Relaxed structures: Pm-3m CuAu3(100) on Fm-3m LiF(100)

1 cell of CuAu3(100) on 2 of LiF(100), with [001] along [001]; the film is strained by −0.8% and −0.8% in the plane and +1.4% along its normal. The learned potential PET-MAD placed the film on the substrate, for up to three pairs of terminations. DFT then relaxed up to 6 Å on each side of the interface, with the rest of the substrate held and the rest of the film rigid, and the same atoms of each slab alone.

The interface (9 Au, 3 Cu, 18 F and 18 Li atoms), relaxed in r2SCAN+rVV10:
48
Lattice="2.8046 2.8046 0 -2.8046 2.8046 0 0 0 43.2" pbc="T T F"
F -1.398 1.402 7.321
F -1.398 4.207 7.321
Li -2.803 2.803 7.404
Li 0.001 2.803 7.404
Li -1.398 1.404 9.337
F -2.802 2.804 9.348
F 0.003 2.804 9.348
Li -1.398 4.209 9.337
Li 0 0 11.337
F -1.402 1.402 11.337
F 1.402 1.402 11.337
Li 0 2.805 11.337
F 0 0 13.32
Li -1.402 1.402 13.32
Li 1.402 1.402 13.32
F 0 2.805 13.32
Li 0 0 15.303
F -1.402 1.402 15.303
F 1.402 1.402 15.303
Li 0 2.805 15.303
F 0 0 17.286
Li -1.402 1.402 17.286
Li 1.402 1.402 17.286
F 0 2.805 17.286
Li -0.001 0.001 19.269
F -1.403 1.403 19.269
F 1.402 1.402 19.271
Li -0.001 2.804 19.27
F -0.001 0.001 21.26
Li 1.4 1.403 21.261
F -0.001 2.805 21.26
Li 1.4 4.206 21.257
F -1.403 1.403 23.2
F 1.401 1.403 23.338
Li -0.001 2.805 23.267
Li 2.803 2.805 23.267
Au 1.398 4.205 25.913
Cu 1.401 1.402 26.04
Au -0.004 2.803 27.946
Au 2.801 2.803 27.945
Cu 1.397 1.401 29.972
Au 1.397 4.205 29.984
Au -0.007 2.803 32.014
Au 2.8 2.803 32.013
Au 1.399 4.203 34.025
Cu 1.398 1.402 34.063
Au -0.001 2.8 36.032
Au 0 5.604 36.032

The strained slab of Pm-3m CuAu3(100) alone (9 Au and 3 Cu atoms), relaxed in r2SCAN+rVV10:
12
Lattice="2.8046 2.8046 0 -2.8046 2.8046 0 0 0 24" pbc="T T F"
Au 1.396 4.202 6.938
Cu 1.397 1.398 7.13
Au -0.007 2.8 8.994
Au 2.797 2.8 8.994
Cu 1.394 1.4 11.025
Au 1.394 4.203 11.031
Au -0.009 2.801 13.06
Au 2.797 2.801 13.059
Cu 1.395 1.401 15.11
Au 1.396 4.201 15.071
Au -0.003 2.798 17.078
Au -0.003 5.603 17.078

The interface (9 Au, 3 Cu, 18 F and 18 Li atoms), relaxed in r2SCAN+rVV10:
48
Lattice="2.8046 2.8046 0 -2.8046 2.8046 0 0 0 43.2" pbc="T T F"
F -1.398 1.402 7.123
F -1.398 4.207 7.123
Li -2.803 2.803 7.205
Li 0.001 2.803 7.205
Li -1.398 1.404 9.139
F -2.802 2.804 9.149
F 0.003 2.804 9.149
Li -1.398 4.209 9.139
Li 0 0 11.138
F -1.402 1.402 11.138
F 1.402 1.402 11.138
Li 0 2.805 11.138
F 0 0 13.122
Li -1.402 1.402 13.122
Li 1.402 1.402 13.122
F 0 2.805 13.122
Li 0 0 15.105
F -1.402 1.402 15.105
F 1.402 1.402 15.105
Li 0 2.805 15.105
F 0 0 17.088
Li -1.402 1.402 17.088
Li 1.402 1.402 17.088
F 0 2.805 17.088
Li 0 0.001 19.074
F -1.402 1.403 19.075
F 1.402 1.403 19.075
Li -0.002 2.805 19.075
F 0 0.002 21.064
Li 1.401 1.402 21.067
F 0 2.806 21.063
Li 1.4 4.207 21.065
Li 0 0.003 23.042
Li 0 2.807 23.038
F -1.403 1.404 23.059
F 1.402 1.404 23.059
Au -1.4 1.405 25.958
Au 1.405 1.405 25.958
Cu -0.001 2.808 27.925
Au 0.002 0.003 27.962
Au -1.401 1.406 29.99
Au 1.404 1.406 29.99
Au 0.002 0.003 32.016
Cu -0.001 2.809 32.034
Au -1.397 1.404 34.059
Au -1.398 4.209 34.059
Cu 0.008 2.808 35.926
Au -2.798 2.805 36.144

The strained slab of Pm-3m CuAu3(100) alone (9 Au and 3 Cu atoms), relaxed in r2SCAN+rVV10:
12
Lattice="2.8046 2.8046 0 -2.8046 2.8046 0 0 0 24" pbc="T T F"
Au -1.399 1.406 6.904
Au 1.406 1.406 6.904
Au 0.002 0.004 8.905
Cu 0.001 2.81 8.868
Au -1.402 1.407 10.929
Au 1.402 1.408 10.928
Au 0 0.005 12.951
Cu -0.003 2.811 12.968
Au -1.399 1.406 14.994
Au 1.405 1.406 14.993
Cu 0.006 2.81 16.86
Au -2.8 2.807 17.078
